Relaxed structures: Fm-3m Ag(111) on P63/mmc K3Sb(0001)

13 cells of Ag(111) on 3 of K3Sb(0001), with [3-41] along [1-100]; the film is strained by +0.3% and +0.3% in the plane and −0.1% along its normal. The learned potential PET-MAD placed the film on the substrate, for up to three pairs of terminations. DFT then relaxed up to 6 Å on each side of the interface, with the rest of the substrate held and the rest of the film rigid, and the same atoms of each slab alone.

The interface (Ag65K45Sb15), relaxed in r2SCAN+rVV10:
125
Lattice="0 10.4444 0 -9.0451 -5.2222 0 0 0 50.4" pbc="T T F"
K -9.042 -1.74 6.874
K -6.027 3.482 6.874
K -3.012 8.704 6.874
Sb -6.022 -3.476 8.607
Sb -9.037 1.746 8.607
Sb -3.007 1.746 8.607
K -6.026 -0.003 8.661
K -9.041 5.22 8.661
K -3.011 5.22 8.661
K -3.024 -1.745 10.443
K -6.039 3.477 10.443
K -0.009 3.477 10.443
K -6.03 -3.482 12.217
K -3.015 1.741 12.217
K 0 6.963 12.217
Sb -3.015 -1.741 14.003
K -6.03 0 14.003
K 0 0 14.003
Sb -6.03 3.482 14.003
Sb 0 3.482 14.003
K -3.015 5.222 14.003
K -6.03 -3.482 15.788
K -3.015 1.741 15.788
K 0 6.963 15.788
K -3.015 -1.741 17.564
K -6.03 3.482 17.564
K 0 3.482 17.564
Sb -6.03 -3.482 19.349
K -6.03 0 19.349
K 0 0 19.349
Sb -3.015 1.741 19.349
K -3.015 5.222 19.349
Sb 0 6.963 19.349
K -3.015 -1.741 21.135
K -6.03 3.482 21.135
K 0 3.482 21.135
K -6.03 -3.482 22.91
K -3.015 1.741 22.91
K 0 6.963 22.91
Sb -3.015 -1.741 24.696
K -6.03 0 24.696
K 0 0 24.696
Sb -6.03 3.482 24.696
Sb 0 3.482 24.696
K -3.015 5.222 24.696
K -6.03 -3.482 26.481
K -3.015 1.741 26.481
K 0 6.963 26.481
K -8.996 -1.699 28.183
K -6.093 3.518 28.18
K -2.994 8.646 28.183
Sb -6.003 -3.464 30.038
Sb -9.023 1.755 29.997
Sb -2.984 1.76 30.217
K -6.002 0.02 30.814
K -9.017 5.235 30.83
K -2.989 5.238 30.826
K -8.953 -1.684 31.405
K -6.055 3.525 31.402
K -2.984 8.658 31.408
Ag -2.962 1.784 33.101
Ag -6.438 -1.817 34.068
Ag -0.918 -0.209 34.135
Ag -8.511 0.201 34.109
Ag -5.723 1.019 34.134
Ag -7.851 3.012 34.129
Ag -2.257 4.561 34.143
Ag -7.144 5.814 34.065
Ag -4.355 6.601 34.07
Ag -1.567 7.397 34.118
Ag -3.678 -0.926 34.247
Ag -4.968 3.777 34.236
Ag -0.245 2.533 34.251
Ag -5.961 -3.437 36.442
Ag -8.721 -4.265 36.488
Ag -8.051 -1.433 36.461
Ag -5.293 -0.629 36.495
Ag -2.47 0.218 36.482
Ag -7.352 1.399 36.47
Ag -4.537 2.157 36.463
Ag -1.823 2.985 36.484
Ag -6.652 4.195 36.468
Ag -3.862 5.025 36.491
Ag -1.075 5.797 36.469
Ag -3.182 7.82 36.462
Ag -0.404 8.607 36.472
Ag -7.573 -3.054 38.806
Ag -4.79 -2.251 38.806
Ag -6.877 -0.243 38.806
Ag -4.094 0.561 38.806
Ag -1.311 1.364 38.806
Ag -8.964 1.766 38.806
Ag -6.181 2.569 38.806
Ag -3.398 3.373 38.806
Ag -0.615 4.176 38.806
Ag -8.269 4.578 38.806
Ag -5.486 5.381 38.806
Ag -2.702 6.185 38.806
Ag -2.007 8.997 38.806
Ag -6.411 -1.852 41.151
Ag -3.627 -1.049 41.151
Ag -0.844 -0.245 41.151
Ag -8.498 0.156 41.151
Ag -5.715 0.96 41.151
Ag -2.932 1.763 41.151
Ag -0.149 2.567 41.151
Ag -7.802 2.968 41.151
Ag -5.019 3.772 41.151
Ag -2.236 4.575 41.151
Ag -7.106 5.78 41.151
Ag -4.323 6.584 41.151
Ag -1.54 7.387 41.151
Ag -8.732 -4.261 43.505
Ag -8.037 -1.449 43.505
Ag -5.253 -0.645 43.505
Ag -2.47 0.158 43.505
Ag -7.341 1.363 43.505
Ag -4.558 2.166 43.505
Ag -1.775 2.97 43.505
Ag -6.645 4.175 43.505
Ag -3.862 4.978 43.505
Ag -1.079 5.782 43.505
Ag -5.949 6.987 43.505
Ag -3.166 7.79 43.505
Ag -0.383 8.594 43.505

The strained slab of Fm-3m Ag(111) alone (Ag65), relaxed in r2SCAN+rVV10:
65
Lattice="0 10.4444 0 -9.0451 -5.2222 0 0 0 22.4" pbc="T T F"
Ag -6.432 -1.824 6.503
Ag -3.649 -1.023 6.504
Ag -0.864 -0.218 6.503
Ag -8.519 0.185 6.503
Ag -5.737 0.987 6.503
Ag -2.953 1.791 6.505
Ag -0.168 2.596 6.505
Ag -7.823 2.997 6.503
Ag -5.041 3.801 6.505
Ag -2.257 4.605 6.503
Ag -7.127 5.808 6.504
Ag -4.344 6.612 6.503
Ag -1.561 7.415 6.503
Ag -8.751 -4.234 8.859
Ag -5.968 -3.43 8.858
Ag -8.056 -1.421 8.859
Ag -5.272 -0.618 8.859
Ag -2.489 0.186 8.856
Ag -7.359 1.391 8.859
Ag -4.576 2.194 8.856
Ag -1.794 2.997 8.856
Ag -6.664 4.202 8.859
Ag -3.881 5.006 8.86
Ag -1.097 5.809 8.859
Ag -3.184 7.818 8.859
Ag -0.403 8.621 8.859
Ag -7.594 -3.028 11.198
Ag -4.811 -2.224 11.198
Ag -6.898 -0.216 11.198
Ag -4.115 0.588 11.198
Ag -1.332 1.391 11.198
Ag -8.985 1.793 11.198
Ag -6.202 2.596 11.198
Ag -3.419 3.399 11.198
Ag -0.636 4.203 11.198
Ag -8.29 4.604 11.198
Ag -5.506 5.408 11.198
Ag -2.723 6.211 11.198
Ag -2.027 9.023 11.198
Ag -6.431 -1.826 13.543
Ag -3.648 -1.022 13.543
Ag -0.865 -0.219 13.543
Ag -8.519 0.183 13.543
Ag -5.736 0.986 13.543
Ag -2.953 1.79 13.543
Ag -0.17 2.593 13.543
Ag -7.823 2.995 13.543
Ag -5.04 3.798 13.543
Ag -2.257 4.602 13.543
Ag -7.127 5.807 13.543
Ag -4.344 6.61 13.543
Ag -1.561 7.414 13.543
Ag -8.753 -4.234 15.897
Ag -5.97 -3.431 15.897
Ag -8.057 -1.422 15.897
Ag -5.274 -0.619 15.897
Ag -2.491 0.184 15.897
Ag -7.362 1.39 15.897
Ag -4.579 2.193 15.897
Ag -1.796 2.997 15.897
Ag -6.666 4.202 15.897
Ag -3.883 5.005 15.897
Ag -1.1 5.808 15.897
Ag -3.187 7.817 15.897
Ag -0.404 8.62 15.897
